Relaxed structures: P61 In2Se3(10-10) on Pmn21 Ag3PS4(010)

1 cell of In2Se3(10-10) on 3 of Ag3PS4(010), with [1-210] along [100]; the film is strained by +4.9% and +0.8% in the plane and −1.7% along its normal. The learned potential PET-MAD placed the film on the substrate, for up to three pairs of terminations. DFT then relaxed up to 6 Å on each side of the interface, with the rest of the substrate held and the rest of the film rigid, and the same atoms of each slab alone.

The interface (72 Ag, 48 In, 24 P, 96 S and 72 Se atoms), relaxed in r2SCAN+rVV10:
312
Lattice="0 7.5571 0 -19.4661 0 0 0 0 64" pbc="T T F"
S -13.409 2.116 6.584
S -6.92 2.116 6.584
S -0.432 2.116 6.584
S -13.41 5.45 6.591
S -6.921 5.45 6.591
S -0.432 5.45 6.591
Ag -15.612 1.743 7.562
Ag -9.123 1.743 7.562
Ag -2.635 1.743 7.562
P -19.292 3.782 7.626
S -17.239 3.775 7.627
P -12.803 3.782 7.626
S -10.75 3.775 7.627
P -6.315 3.782 7.626
S -4.261 3.775 7.627
Ag -15.616 5.804 7.573
Ag -9.127 5.804 7.573
Ag -2.638 5.804 7.573
Ag -13.148 0.006 8.045
Ag -6.659 0.006 8.045
Ag -0.17 0.006 8.045
S -16.977 0 8.635
S -10.489 0 8.635
S -4 0 8.635
S -13.69 3.778 9.52
S -7.201 3.778 9.52
S -0.712 3.778 9.52
Ag -16.347 3.776 10.021
Ag -9.858 3.776 10.021
Ag -3.369 3.776 10.021
P -16.047 0 10.481
P -9.559 0 10.481
P -3.07 0 10.481
S -13.999 7.554 10.459
S -7.51 7.554 10.459
S -1.022 7.554 10.459
Ag -19.139 2.185 11.132
Ag -12.65 2.185 11.132
Ag -6.161 2.185 11.132
Ag -19.138 5.371 11.133
Ag -12.65 5.371 11.133
Ag -6.161 5.371 11.133
S -16.69 1.675 11.49
S -10.201 1.675 11.49
S -3.712 1.675 11.49
S -16.69 5.882 11.49
S -10.201 5.882 11.49
S -3.712 5.882 11.49
S -13.446 2.103 13.619
S -6.957 2.103 13.619
S -0.468 2.103 13.619
S -13.446 5.454 13.619
S -6.957 5.454 13.619
S -0.468 5.454 13.619
Ag -15.885 1.687 13.937
Ag -9.396 1.687 13.937
Ag -2.907 1.687 13.937
Ag -15.885 5.87 13.937
Ag -9.396 5.87 13.937
Ag -2.907 5.87 13.937
P -19.299 3.778 14.643
P -12.811 3.778 14.643
P -6.322 3.778 14.643
S -17.26 3.778 14.661
S -10.771 3.778 14.661
S -4.282 3.778 14.661
Ag -12.999 0 14.979
Ag -6.51 0 14.979
Ag -0.021 0 14.979
S -16.921 0 15.459
S -10.432 0 15.459
S -3.943 0 15.459
S -13.677 3.778 16.505
S -7.188 3.778 16.505
S -0.699 3.778 16.505
Ag -16.243 3.778 16.985
Ag -9.754 3.778 16.985
Ag -3.265 3.778 16.985
P -16.055 0 17.32
S -14.015 0 17.303
P -9.566 0 17.32
S -7.527 0 17.303
P -3.078 0 17.32
S -1.038 0 17.303
Ag -19.129 2.092 18.027
Ag -12.64 2.092 18.027
Ag -6.152 2.092 18.027
Ag -19.129 5.465 18.027
Ag -12.64 5.465 18.027
Ag -6.152 5.465 18.027
S -16.69 1.675 18.345
S -10.201 1.675 18.345
S -3.712 1.675 18.345
S -16.69 5.882 18.345
S -10.201 5.882 18.345
S -3.712 5.882 18.345
S -13.446 2.103 20.473
S -6.957 2.103 20.473
S -0.468 2.103 20.473
S -13.446 5.454 20.473
S -6.957 5.454 20.473
S -0.468 5.454 20.473
Ag -15.885 1.687 20.791
Ag -9.396 1.687 20.791
Ag -2.907 1.687 20.791
Ag -15.885 5.87 20.791
Ag -9.396 5.87 20.791
Ag -2.907 5.87 20.791
P -19.299 3.778 21.498
S -17.26 3.778 21.515
P -12.811 3.778 21.498
S -10.771 3.778 21.515
P -6.322 3.778 21.498
S -4.282 3.778 21.515
Ag -12.999 0 21.834
Ag -6.51 0 21.834
Ag -0.021 0 21.834
S -16.921 0 22.313
S -10.432 0 22.313
S -3.943 0 22.313
S -13.677 3.778 23.36
S -7.188 3.778 23.36
S -0.699 3.778 23.36
Ag -16.243 3.778 23.839
Ag -9.754 3.778 23.839
Ag -3.265 3.778 23.839
P -16.055 0 24.175
S -14.015 0 24.158
P -9.566 0 24.175
S -7.527 0 24.158
P -3.078 0 24.175
S -1.038 0 24.158
Ag -19.129 2.092 24.881
Ag -12.64 2.092 24.881
Ag -6.152 2.092 24.881
Ag -19.129 5.465 24.881
Ag -12.64 5.465 24.881
Ag -6.152 5.465 24.881
S -16.69 1.675 25.2
S -10.201 1.675 25.2
S -3.712 1.675 25.2
S -16.69 5.882 25.2
S -10.201 5.882 25.2
S -3.712 5.882 25.2
S -13.446 2.103 27.328
S -6.957 2.103 27.328
S -0.468 2.103 27.328
S -13.446 5.454 27.328
S -6.957 5.454 27.328
S -0.468 5.454 27.328
Ag -2.912 1.645 27.649
Ag -9.395 1.623 27.651
Ag -15.899 1.673 27.651
Ag -15.896 5.946 27.674
Ag -9.418 5.894 27.663
Ag -2.911 5.881 27.672
P -19.291 3.773 28.375
S -17.244 3.797 28.374
P -12.829 3.775 28.36
S -10.772 3.754 28.414
P -6.328 3.784 28.381
S -4.287 3.764 28.424
Ag -0.065 7.542 28.643
Ag -6.619 0.027 28.738
Ag -13.15 7.552 28.653
S -16.991 0.047 29.176
S -10.517 0.008 29.189
S -3.986 0.001 29.184
S -13.817 3.771 30.169
S -0.602 3.729 30.28
S -7.245 3.763 30.25
Ag -3.119 4.023 30.697
Ag -16.519 3.952 30.827
Ag -9.93 4.02 30.778
P -3.053 0.04 31.028
S -14.081 0.074 30.966
S -1.025 0.247 30.965
S -7.623 7.147 31.04
P -9.629 7.5 31.042
P -16.138 0.108 31.068
Ag -12.609 5.587 31.298
Ag -18.99 5.743 31.259
Ag -6.324 1.681 31.402
Ag -12.695 2.224 31.717
S -3.869 1.798 31.917
S -10.119 1.739 32.012
Ag -5.751 4.616 32.029
S -16.655 1.794 32.117
S -10.401 6.028 32.246
S -3.569 6.038 32.196
S -16.721 6.052 32.201
Ag -19.128 2 32.301
Se -13.354 1.386 34.17
Se -6.865 1.065 34.412
In -10.806 1.491 34.548
In -3.561 2.143 34.513
Se -0.979 2.533 34.482
Se -9.798 3.889 34.525
Se -4.901 4.391 34.531
Se -16.851 3.818 34.723
In -14.396 3.513 35.04
In -7.215 3.506 35.227
Se -17.175 0.604 36.061
Se -13.215 5.446 36.244
Se -0.539 5.7 36.235
In -0.535 0.815 36.382
Se -3.483 0.473 36.54
In -17.354 5.604 36.499
In -7.573 7.551 36.599
Se -10.249 0.246 36.733
In -10.397 5.148 36.718
Se -7.608 5.088 37.299
Se -14.007 1.58 38.132
In -16.886 1.913 38.317
Se -3.838 4.375 38.361
In -1.191 4.435 38.419
Se -7.039 1.771 38.467
In -13.696 4.161 38.504
In -4.372 1.803 38.564
Se -0.246 2.04 38.7
Se -16.497 4.492 38.704
Se -10.85 3.711 38.807
Se -10.01 0.376 40.403
Se -16.778 0.356 40.495
In -14.138 0.482 40.499
Se -1.054 6.022 40.485
Se -6.775 5.422 40.556
In -10.902 5.521 40.645
In -3.89 5.733 40.692
In -7.127 0.474 40.783
Se -13.54 5.5 40.751
Se -4.287 0.764 40.954
Se -17.273 4.42 42.192
Se -0.564 1.823 42.371
Se -13.26 1.928 42.445
In -17.398 1.842 42.557
In -0.628 4.509 42.576
In -10.376 1.647 42.675
In -7.657 4.293 42.7
Se -3.518 4.23 42.81
Se -10.297 4.332 42.883
Se -7.535 1.715 43.057
Se -13.993 5.372 44.293
Se -3.823 0.653 44.494
In -16.831 5.671 44.455
In -13.608 0.407 44.556
In -1.182 0.62 44.602
Se -16.487 0.721 44.694
Se -10.754 0.117 44.764
In -4.416 5.666 44.754
Se -7.065 5.808 44.75
Se -0.25 5.779 44.844
Se -10.01 4.155 46.536
Se -1.054 2.243 46.618
Se -16.778 4.134 46.629
In -14.138 4.261 46.632
Se -6.775 1.643 46.689
In -10.902 1.742 46.778
In -3.89 1.954 46.825
Se -13.54 1.721 46.884
In -7.127 4.252 46.916
Se -4.287 4.543 47.087
Se -17.273 0.641 48.326
Se -0.564 5.601 48.504
Se -13.26 5.707 48.578
In -0.628 0.73 48.709
In -17.398 5.62 48.69
In -7.657 0.514 48.834
In -10.376 5.426 48.808
Se -3.518 0.452 48.943
Se -10.297 0.554 49.016
Se -7.535 5.494 49.19
Se -13.993 1.594 50.426
In -16.831 1.893 50.588
Se -3.823 4.432 50.628
In -13.608 4.186 50.689
In -1.182 4.398 50.735
Se -16.487 4.499 50.827
In -4.416 1.887 50.887
Se -7.065 2.029 50.883
Se -10.754 3.896 50.897
Se -0.25 2.001 50.977
In -14.129 0.438 52.707
Se -10.01 0.355 52.744
Se -1.074 6.124 52.668
Se -16.798 0.442 52.807
Se -6.747 5.415 52.88
In -3.939 5.746 52.919
Se -13.542 5.48 53.023
In -10.878 5.486 52.955
In -7.198 0.467 53.084
Se -4.286 0.776 53.24
Se -17.297 4.669 54.195
Se -13.323 1.939 54.575
Se -0.379 1.98 54.622
In -17.121 2.159 54.76
In -0.575 4.653 54.763
In -10.386 1.587 55.086
In -7.643 4.292 55.072
Se -3.4 4.413 55.15
Se -10.286 4.295 55.176
Se -7.544 1.686 55.369
In -1.309 0.469 56.429
In -16.745 6.091 56.353
In -13.504 0.191 56.534
In -4.643 6.164 56.569
Se -16.33 1.08 56.921
Se -14.408 5.397 57.065
Se -19.442 5.9 57.052
Se -6.982 5.633 57.181
Se -11.069 0.44 57.266
Se -3.585 0.756 57.419

The strained slab of P61 In2Se3(10-10) alone (48 In and 72 Se atoms), relaxed in r2SCAN+rVV10:
120
Lattice="0 7.5571 0 -19.4661 0 0 0 0 38.4" pbc="T T F"
Se -13.299 1.628 7.452
Se -1.337 1.909 7.632
Se -9.695 4.024 7.842
Se -16.722 4.244 7.752
Se -4.672 4.527 7.827
Se -6.583 1.284 7.95
In -14.372 3.744 8.336
In -3.766 2.186 8.364
In -11.038 1.907 8.467
In -6.997 3.816 8.55
Se -17.264 0.668 9.529
Se -13.123 5.496 9.749
Se -0.55 5.616 9.719
In -0.651 0.767 9.814
In -17.369 5.62 9.836
In -7.359 0.206 10.119
In -10.298 5.266 10.126
Se -10.09 0.376 10.245
Se -3.594 0.425 10.31
Se -7.551 5.257 10.697
Se -13.999 1.589 11.652
In -16.927 1.896 11.807
Se -3.823 4.436 11.869
In -1.162 4.426 11.941
In -13.658 4.171 11.983
Se -16.471 4.498 12.025
Se -7.072 1.923 12.072
Se -0.274 2.003 12.15
In -4.402 1.917 12.186
Se -10.781 3.8 12.222
Se -10.007 0.376 13.917
Se -16.775 0.356 14.01
In -14.135 0.482 14.013
Se -1.051 6.022 13.999
Se -6.772 5.422 14.07
In -10.899 5.521 14.159
In -3.887 5.733 14.206
In -7.124 0.474 14.297
Se -13.537 5.5 14.265
Se -4.284 0.764 14.468
Se -17.27 4.42 15.707
Se -0.561 1.823 15.885
Se -13.257 1.928 15.959
In -17.395 1.842 16.071
In -0.625 4.509 16.091
In -10.373 1.647 16.189
In -7.654 4.293 16.215
Se -3.515 4.23 16.324
Se -10.294 4.332 16.397
Se -7.532 1.715 16.571
Se -13.991 5.372 17.807
Se -3.82 0.653 18.009
In -16.828 5.671 17.969
In -13.605 0.407 18.07
In -1.179 0.62 18.116
Se -16.484 0.721 18.208
Se -10.751 0.117 18.278
In -4.413 5.666 18.268
Se -7.062 5.808 18.265
Se -0.247 5.779 18.358
Se -1.051 2.243 20.133
Se -16.775 4.134 20.143
Se -10.007 4.155 20.051
In -14.135 4.261 20.146
Se -6.772 1.643 20.203
In -10.899 1.742 20.292
In -3.887 1.954 20.34
Se -13.537 1.721 20.398
In -7.124 4.252 20.43
Se -4.284 4.543 20.601
Se -17.27 0.641 21.84
Se -0.561 5.601 22.018
Se -13.257 5.707 22.092
In -0.625 0.73 22.224
In -17.395 5.62 22.204
In -7.654 0.514 22.348
In -10.373 5.426 22.323
Se -3.515 0.452 22.458
Se -10.294 0.554 22.53
Se -7.532 5.494 22.704
Se -13.991 1.594 23.94
In -16.828 1.893 24.102
Se -3.82 4.432 24.142
In -13.605 4.186 24.204
In -1.179 4.398 24.249
Se -16.484 4.499 24.342
In -4.413 1.887 24.401
Se -7.062 2.029 24.398
Se -10.751 3.896 24.411
Se -0.247 2.001 24.491
In -14.127 0.438 26.221
Se -1.071 6.124 26.183
Se -16.795 0.442 26.322
Se -10.007 0.355 26.258
Se -6.744 5.415 26.395
In -3.937 5.746 26.434
Se -13.54 5.48 26.537
In -10.875 5.486 26.469
In -7.195 0.467 26.598
Se -4.283 0.776 26.755
Se -17.294 4.669 27.71
Se -13.32 1.939 28.09
Se -0.376 1.98 28.136
In -17.118 2.159 28.274
In -0.572 4.653 28.278
In -10.383 1.587 28.601
In -7.64 4.292 28.586
Se -10.283 4.295 28.69
Se -3.397 4.413 28.664
Se -7.541 1.686 28.883
In -1.306 0.469 29.943
In -16.742 6.091 29.867
In -13.501 0.191 30.049
In -4.641 6.164 30.083
Se -16.327 1.08 30.435
Se -14.405 5.397 30.579
Se -19.439 5.9 30.566
Se -6.979 5.633 30.695
Se -11.066 0.44 30.78
Se -3.582 0.756 30.934

The interface (72 Ag, 48 In, 24 P, 96 S and 72 Se atoms), relaxed in r2SCAN+rVV10:
312
Lattice="0 7.5571 0 -19.4661 0 0 0 0 67.2" pbc="T T F"
S -13.409 2.116 7.564
S -6.92 2.116 7.564
S -0.432 2.116 7.564
S -13.41 5.45 7.571
S -6.921 5.45 7.571
S -0.432 5.45 7.571
Ag -15.612 1.743 8.543
Ag -9.123 1.743 8.543
Ag -2.635 1.743 8.543
P -19.292 3.782 8.607
S -17.239 3.775 8.607
P -12.803 3.782 8.607
S -10.75 3.775 8.607
P -6.315 3.782 8.607
S -4.261 3.775 8.607
Ag -15.616 5.804 8.553
Ag -9.127 5.804 8.553
Ag -2.638 5.804 8.553
Ag -13.148 0.006 9.025
Ag -6.659 0.006 9.025
Ag -0.17 0.006 9.025
S -16.977 0 9.616
S -10.489 0 9.616
S -4 0 9.616
S -13.69 3.778 10.501
S -7.201 3.778 10.501
S -0.712 3.778 10.501
Ag -16.347 3.776 11.002
Ag -9.858 3.776 11.002
Ag -3.369 3.776 11.002
S -13.999 7.554 11.44
S -7.51 7.554 11.44
S -1.022 7.554 11.44
P -16.047 0 11.461
P -9.559 0 11.461
P -3.07 0 11.461
Ag -19.139 2.185 12.113
Ag -12.65 2.185 12.113
Ag -6.161 2.185 12.113
Ag -19.138 5.371 12.113
Ag -12.65 5.371 12.113
Ag -6.161 5.371 12.113
S -16.69 1.675 12.47
S -10.201 1.675 12.47
S -3.712 1.675 12.47
S -16.69 5.882 12.47
S -10.201 5.882 12.47
S -3.712 5.882 12.47
S -13.446 2.103 14.599
S -6.957 2.103 14.599
S -0.468 2.103 14.599
S -13.446 5.454 14.599
S -6.957 5.454 14.599
S -0.468 5.454 14.599
Ag -15.885 1.687 14.917
Ag -9.396 1.687 14.917
Ag -2.907 1.687 14.917
Ag -15.885 5.87 14.917
Ag -9.396 5.87 14.917
Ag -2.907 5.87 14.917
P -19.299 3.778 15.623
S -17.26 3.778 15.641
P -12.811 3.778 15.623
S -10.771 3.778 15.641
P -6.322 3.778 15.623
S -4.282 3.778 15.641
Ag -12.999 0 15.959
Ag -6.51 0 15.959
Ag -0.021 0 15.959
S -16.921 0 16.439
S -10.432 0 16.439
S -3.943 0 16.439
S -13.677 3.778 17.485
S -7.188 3.778 17.485
S -0.699 3.778 17.485
Ag -16.243 3.778 17.965
Ag -9.754 3.778 17.965
Ag -3.265 3.778 17.965
P -16.055 0 18.301
S -14.015 0 18.283
P -9.566 0 18.301
S -7.527 0 18.283
P -3.078 0 18.301
S -1.038 0 18.283
Ag -19.129 2.092 19.007
Ag -12.64 2.092 19.007
Ag -6.152 2.092 19.007
Ag -19.129 5.465 19.007
Ag -12.64 5.465 19.007
Ag -6.152 5.465 19.007
S -16.69 1.675 19.325
S -10.201 1.675 19.325
S -3.712 1.675 19.325
S -16.69 5.882 19.325
S -10.201 5.882 19.325
S -3.712 5.882 19.325
S -13.446 2.103 21.454
S -6.957 2.103 21.454
S -0.468 2.103 21.454
S -13.446 5.454 21.454
S -6.957 5.454 21.454
S -0.468 5.454 21.454
Ag -15.885 1.687 21.772
Ag -9.396 1.687 21.772
Ag -2.907 1.687 21.772
Ag -15.885 5.87 21.772
Ag -9.396 5.87 21.772
Ag -2.907 5.87 21.772
P -19.299 3.778 22.478
S -17.26 3.778 22.496
P -12.811 3.778 22.478
S -10.771 3.778 22.496
P -6.322 3.778 22.478
S -4.282 3.778 22.496
Ag -12.999 0 22.814
Ag -6.51 0 22.814
Ag -0.021 0 22.814
S -16.921 0 23.293
S -10.432 0 23.293
S -3.943 0 23.293
S -13.677 3.778 24.34
S -7.188 3.778 24.34
S -0.699 3.778 24.34
Ag -16.243 3.778 24.82
Ag -9.754 3.778 24.82
Ag -3.265 3.778 24.82
S -14.015 0 25.138
S -7.527 0 25.138
S -1.038 0 25.138
P -16.055 0 25.155
P -9.566 0 25.155
P -3.078 0 25.155
Ag -19.129 2.092 25.862
Ag -12.64 2.092 25.862
Ag -6.152 2.092 25.862
Ag -19.129 5.465 25.862
Ag -12.64 5.465 25.862
Ag -6.152 5.465 25.862
S -16.69 1.675 26.18
S -10.201 1.675 26.18
S -3.712 1.675 26.18
S -16.69 5.882 26.18
S -10.201 5.882 26.18
S -3.712 5.882 26.18
S -13.446 2.103 28.308
S -6.957 2.103 28.308
S -0.468 2.103 28.308
S -13.446 5.454 28.308
S -6.957 5.454 28.308
S -0.468 5.454 28.308
Ag -9.369 1.613 28.6
Ag -9.384 5.637 28.578
Ag -15.885 1.584 28.701
Ag -2.917 1.579 28.659
Ag -15.894 5.951 28.686
Ag -2.919 5.959 28.656
S -10.813 3.661 29.193
P -19.294 3.776 29.335
P -6.276 3.782 29.3
S -17.253 3.771 29.401
P -12.858 3.78 29.357
S -4.233 3.773 29.375
Ag -13.127 0.016 29.681
Ag -6.427 0.01 29.737
Ag -0.133 7.555 29.762
S -10.433 7.413 29.939
S -16.981 7.539 30.3
S -3.906 7.546 30.335
S -7.139 3.806 31.172
S -0.77 3.755 31.185
S -13.656 3.856 31.206
Ag -9.673 4.173 31.365
Ag -16.264 3.749 31.82
Ag -3.383 3.759 31.84
P -9.795 0.058 31.866
S -14.033 7.401 32.043
S -7.629 0.039 32.166
S -0.98 0.003 32.19
P -16.101 7.506 32.198
P -3.022 7.549 32.242
Ag -5.822 2.047 32.313
Ag -18.8 2.093 32.325
Ag -5.898 5.625 32.343
S -10.383 1.9 32.447
Ag -18.887 5.46 32.364
Ag -12.888 1.905 32.723
S -10.371 5.968 32.935
S -16.6 1.632 33.268
S -3.643 1.647 33.311
Ag -12.882 5.592 33.289
S -16.663 5.845 33.271
S -3.647 5.87 33.283
Se -7.825 3.395 34.499
In -7.755 0.761 34.718
Se -12.873 3.535 34.877
Se -10.259 0.624 35.341
In -10.391 3.212 35.601
Se -6.27 7.06 36.381
Se -4.228 3.913 36.52
Se -1.108 6.82 36.564
Se -16.952 3.999 36.67
In -6.879 4.464 36.733
In -3.591 6.479 36.812
Se -13.641 6.785 36.824
In -14.451 4.229 36.949
In -11.098 6.798 37.335
Se -9.635 4.719 37.527
Se -0.487 2.771 38.746
Se -7.066 2.779 38.79
Se -16.721 0.278 38.922
In -1.238 0.289 38.941
In -4.415 2.726 38.875
In -17.047 2.949 39.031
In -13.969 0.566 39.13
Se -10.98 1.041 39.117
Se -3.914 0.19 39.162
Se -14.127 3.169 39.294
Se -7.693 6.752 40.547
Se -10.45 4.155 40.726
Se -3.68 4.26 40.8
In -7.818 4.174 40.911
In -10.513 6.841 40.931
In -0.796 3.979 41.03
In -17.543 6.625 41.055
Se -13.403 6.562 41.165
Se -0.717 6.665 41.237
Se -17.42 4.048 41.411
Se -4.413 0.147 42.647
In -7.251 0.446 42.809
Se -13.709 2.985 42.849
In -4.027 2.74 42.911
In -11.068 2.952 42.956
Se -6.907 3.053 43.049
In -14.301 0.441 43.108
Se -16.95 0.583 43.105
Se -1.173 2.449 43.118
Se -10.135 0.554 43.199
Se -0.43 6.487 44.891
Se -16.661 3.975 45.044
Se -10.939 4.575 44.973
Se -7.198 6.466 44.983
In -4.558 6.593 44.986
In -1.321 4.074 45.132
Se -3.96 4.053 45.239
In -13.776 4.287 45.18
In -17.012 6.584 45.271
Se -14.173 6.875 45.441
Se -7.693 2.973 46.68
Se -10.45 0.376 46.859
Se -3.68 0.482 46.933
In -7.818 0.395 47.045
In -10.513 3.062 47.064
In -0.796 0.201 47.163
In -17.543 2.847 47.188
Se -13.403 2.784 47.298
Se -0.717 2.886 47.371
Se -17.42 0.269 47.544
Se -4.413 3.926 48.781
In -7.251 4.225 48.943
In -4.027 6.518 49.044
Se -13.709 6.764 48.982
In -11.068 6.731 49.089
In -14.301 4.22 49.241
Se -16.95 4.361 49.238
Se -6.907 6.831 49.182
Se -10.135 4.333 49.332
Se -1.173 6.228 49.251
Se -0.43 2.709 51.024
Se -10.939 0.797 51.106
Se -7.198 2.688 51.116
In -4.558 2.815 51.12
Se -16.661 0.197 51.177
In -1.321 0.296 51.266
In -13.776 0.508 51.313
Se -3.96 0.275 51.372
In -17.012 2.806 51.404
Se -14.173 3.096 51.575
Se -7.693 6.752 52.813
Se -10.45 4.155 52.992
Se -3.68 4.26 53.066
In -7.818 4.174 53.178
In -10.513 6.841 53.197
In -0.796 3.979 53.296
In -17.543 6.625 53.321
Se -13.403 6.562 53.431
Se -0.717 6.665 53.504
Se -17.42 4.048 53.678
Se -4.296 0.103 54.885
Se -13.638 2.988 54.919
Se -1.138 2.193 55.099
In -4.225 2.689 55.094
In -7.125 0.243 55.162
In -10.919 2.887 55.225
Se -6.987 2.933 55.279
In -14.042 0.494 55.421
Se -10.238 0.421 55.497
Se -16.756 0.451 55.589
Se -19.289 5.876 56.685
In -1.339 3.802 57.059
In -13.287 4.264 57.194
In -4.486 6.642 57.313
Se -3.874 3.987 57.362
Se -10.813 4.032 57.524
Se -7.039 6.719 57.471
In -16.649 5.972 57.566
Se -13.995 6.767 57.683
In -17.295 1.809 57.967
Se -15.637 3.689 58.467
In -0.638 7.432 58.647
Se -0.125 2.511 58.935
Se -3.035 7.303 59.366
Se -17.488 7.324 59.632

The strained slab of P61 In2Se3(10-10) alone (48 In and 72 Se atoms), relaxed in r2SCAN+rVV10:
120
Lattice="0 7.5571 0 -19.4661 0 0 0 0 38.4" pbc="T T F"
Se -7.749 3.465 6.678
Se -12.739 3.511 6.949
Se -9.835 0.72 7.379
In -10.343 3.359 7.675
Se -5.902 7.129 7.833
In -7.561 1.447 8.381
Se -4.247 4.041 8.598
In -6.898 4.831 8.735
Se -16.757 4.066 8.832
Se -1.078 6.781 8.784
Se -13.594 6.797 8.943
In -14.209 4.137 8.991
In -3.556 6.546 9.103
In -11.06 6.996 9.261
Se -9.527 4.932 9.632
Se -6.986 2.816 10.722
Se -0.538 2.839 10.81
In -4.245 2.78 10.867
Se -16.726 0.323 11.028
In -1.185 0.363 11.078
In -13.975 0.537 11.203
Se -10.845 1.067 11.206
In -16.826 3.018 11.151
Se -3.907 0.272 11.37
Se -14.01 3.13 11.418
Se -7.689 6.751 12.631
Se -10.445 4.154 12.81
Se -3.676 4.259 12.883
In -7.814 4.173 12.995
In -10.509 6.84 13.015
In -0.792 3.978 13.114
In -17.538 6.624 13.139
Se -13.399 6.561 13.249
Se -0.713 6.663 13.321
Se -17.416 4.047 13.495
Se -4.409 0.146 14.731
In -7.247 0.445 14.893
Se -13.705 2.984 14.933
In -4.023 2.738 14.995
In -11.064 2.951 15.04
Se -6.903 3.052 15.133
In -14.297 0.44 15.192
Se -16.946 0.582 15.189
Se -1.169 2.448 15.202
Se -10.131 0.553 15.282
Se -0.426 6.486 16.975
Se -16.657 3.974 17.128
Se -10.935 4.574 17.057
Se -7.193 6.465 17.067
In -4.554 6.592 17.07
In -1.317 4.073 17.216
Se -3.955 4.052 17.323
In -13.772 4.286 17.264
In -17.008 6.583 17.355
Se -14.169 6.874 17.525
Se -7.689 2.972 18.764
Se -10.445 0.375 18.943
Se -3.676 0.481 19.017
In -7.814 0.394 19.128
In -10.509 3.061 19.148
In -0.792 0.2 19.247
In -17.538 2.846 19.272
Se -13.399 2.783 19.382
Se -0.713 2.885 19.455
Se -17.416 0.268 19.628
Se -4.409 3.925 20.864
In -7.247 4.224 21.027
In -4.023 6.517 21.128
Se -13.705 6.763 21.066
In -11.064 6.73 21.173
In -14.297 4.219 21.325
Se -16.946 4.36 21.322
Se -1.169 6.227 21.335
Se -6.903 6.83 21.266
Se -10.131 4.332 21.416
Se -0.426 2.708 23.108
Se -10.935 0.796 23.19
Se -7.193 2.687 23.2
In -4.554 2.814 23.204
Se -16.657 0.196 23.261
In -1.317 0.295 23.349
In -13.772 0.507 23.397
Se -3.955 0.274 23.456
In -17.008 2.805 23.488
Se -14.169 3.095 23.659
Se -7.689 6.751 24.897
Se -10.445 4.154 25.076
Se -3.676 4.259 25.15
In -7.814 4.173 25.262
In -10.509 6.84 25.281
In -0.792 3.978 25.38
In -17.538 6.624 25.405
Se -13.399 6.561 25.515
Se -0.713 6.663 25.588
Se -17.416 4.047 25.762
Se -4.292 0.102 26.969
Se -13.633 2.987 27.003
In -7.121 0.242 27.246
Se -1.134 2.192 27.183
In -4.221 2.688 27.178
In -10.915 2.886 27.309
Se -6.983 2.932 27.363
In -14.038 0.493 27.505
Se -10.234 0.42 27.581
Se -16.752 0.45 27.673
Se -19.285 5.875 28.769
In -1.335 3.801 29.143
In -13.283 4.263 29.278
Se -3.87 3.986 29.446
In -4.482 6.641 29.397
Se -10.809 4.031 29.608
Se -7.035 6.718 29.555
In -16.645 5.971 29.65
Se -13.991 6.766 29.767
In -17.291 1.808 30.051
Se -15.633 3.688 30.551
In -0.634 7.431 30.731
Se -0.121 2.51 31.019
Se -3.031 7.302 31.45
Se -17.484 7.323 31.716
